Relaxed point defects in Li4NaK27Si32 (R3)

Each is one defect in a periodic cell, named by the atoms that it adds and removes. Nearby atoms may have rearranged, and its site needn't be the most stable one. Unless it was free, the lattice is the bulk crystal's, which may come from another functional.

One Na vacancy (K54Li8NaSi64, charge -1), relaxed in r2SCAN:
127
Lattice="-8.8264 -15.2878 0 -17.6528 0 0 0 -10.1919 -14.4772" pbc="T T T"
K -7.599 -22 -14.352
Li -22.078 -17.823 -14.411
Li -13.232 -17.827 -14.411
K -15.262 -12.99 -14.351
K -3.626 -10.858 -14.352
Li -17.655 -10.187 -14.414
Li -8.831 -10.198 -14.412
K -19.286 -22.135 -13.854
K -15.32 -20.912 -13.851
K -18.363 -18.09 -13.855
Si -15.242 -24.383 -13.817
Si -22.331 -20.466 -13.817
Si -15.395 -16.287 -13.816
Si -10.922 -17.77 -13.125
Si -5.629 -15.85 -13.126
Si -9.936 -12.227 -13.125
Si -9.825 -19.876 -13.025
Si -4.352 -13.848 -13.026
Si -12.31 -12.123 -13.025
Si -12.203 -19.829 -12.896
Si -20.858 -15.934 -12.896
Si -11.078 -10.088 -12.895
Si -17.526 -11.586 -12.095
Si -1.28 -9.599 -12.097
Si -16.508 -9.374 -12.096
K -6.913 -18.688 -11.709
K -12.738 -15.238 -11.709
K -6.836 -11.918 -11.708
Si -17.656 -20.379 -11.428
K -20.811 -18.931 -11.12
K -14.824 -18.37 -11.121
K -8.505 -8.547 -11.12
K -22.082 -22.918 -10.865
K -17.639 -15.276 -10.866
K -4.416 -7.657 -10.866
K -9.191 -22.056 -10.493
K -2.783 -12.207 -10.493
K -14.517 -11.583 -10.492
Si -17.656 -10.185 -10.17
K -10.874 -18.788 -9.897
K -22.423 -15.301 -9.897
K -10.843 -11.759 -9.897
Si -18.823 -21.166 -9.503
Si -16.391 -20.998 -9.503
Si -17.752 -18.975 -9.503
Na -8.829 -15.277 -9.534
Si -24.364 -20.345 -8.751
Si -14.274 -14.585 -8.75
Si -5.504 -10.915 -8.749
Si -23.059 -18.366 -8.563
Si -13.211 -16.706 -8.564
Si -7.872 -10.777 -8.563
Si -7.785 -18.181 -8.436
Si -11.863 -14.737 -8.436
Si -6.84 -12.929 -8.436
Si -19.863 -14.261 -7.768
K -16.893 -12.481 -7.757
Si -13.023 -10.062 -7.768
K -20.024 -9.7 -7.757
K -16.049 -8.378 -7.756
Si -2.427 -6.238 -7.768
K -14.04 -19.744 -7.251
K -20.015 -17.564 -7.252
K -10.086 -8.541 -7.25
Li -22.066 -12.793 -7.175
Li -13.193 -12.703 -7.175
Li -8.83 -5.091 -7.188
Li -0.055 -5.064 -7.176
K -16.344 -16.848 -7.141
K -6.428 -7.992 -7.14
K -12.543 -5.719 -7.14
Si -24.176 -19.182 -6.613
Si -13.359 -15.331 -6.613
Si -6.606 -11.336 -6.612
K -10.5 -17.125 -6.461
K -24.051 -15.809 -6.459
K -9.589 -12.915 -6.458
Si -19.728 -12.661 -5.945
Si -14.476 -10.744 -5.946
Si -18.762 -7.155 -5.946
Si -18.591 -14.742 -5.801
Si -13.241 -8.72 -5.801
Si -3.48 -7.098 -5.8
Si -20.966 -14.738 -5.644
Si -12.058 -10.78 -5.644
Si -2.289 -5.044 -5.644
Si -8.682 -6.49 -4.874
Si -10.116 -4.52 -4.875
Si -7.693 -4.262 -4.874
K -15.747 -13.508 -4.399
K -21.488 -10.179 -4.4
K -15.733 -6.875 -4.398
Si -8.828 -15.285 -4.172
K -11.984 -13.834 -3.834
K -23.647 -13.275 -3.832
K -17.331 -3.455 -3.832
K -8.808 -10.135 -3.499
K -13.207 -2.589 -3.501
K -4.471 -2.552 -3.5
K -18.002 -16.93 -3.263
K -11.644 -7.114 -3.263
K -5.671 -6.518 -3.261
Si -8.831 -5.089 -2.947
K -19.61 -13.523 -2.687
K -13.787 -10.212 -2.686
K -19.57 -6.825 -2.687
Si -9.977 -16.098 -2.251
Si -25.202 -15.873 -2.251
Si -8.958 -13.884 -2.251
Si -15.41 -15.38 -1.462
Si -5.624 -9.534 -1.461
Si -14.282 -5.646 -1.461
Si -14.195 -13.334 -1.311
Si -22.112 -11.61 -1.311
Si -16.662 -5.617 -1.311
Si -16.563 -13.256 -1.153
Si -20.861 -9.598 -1.154
Si -15.544 -7.706 -1.153
Si -11.069 -9.142 -0.515
K -8.11 -7.371 -0.494
Si -4.2 -5.005 -0.516
K -11.166 -4.574 -0.496
K -7.213 -3.324 -0.496
Si -11.217 -1.125 -0.515
K -22.848 -14.617 -0.007
K -11.223 -12.469 -0.008
K -18.895 -3.476 -0.006
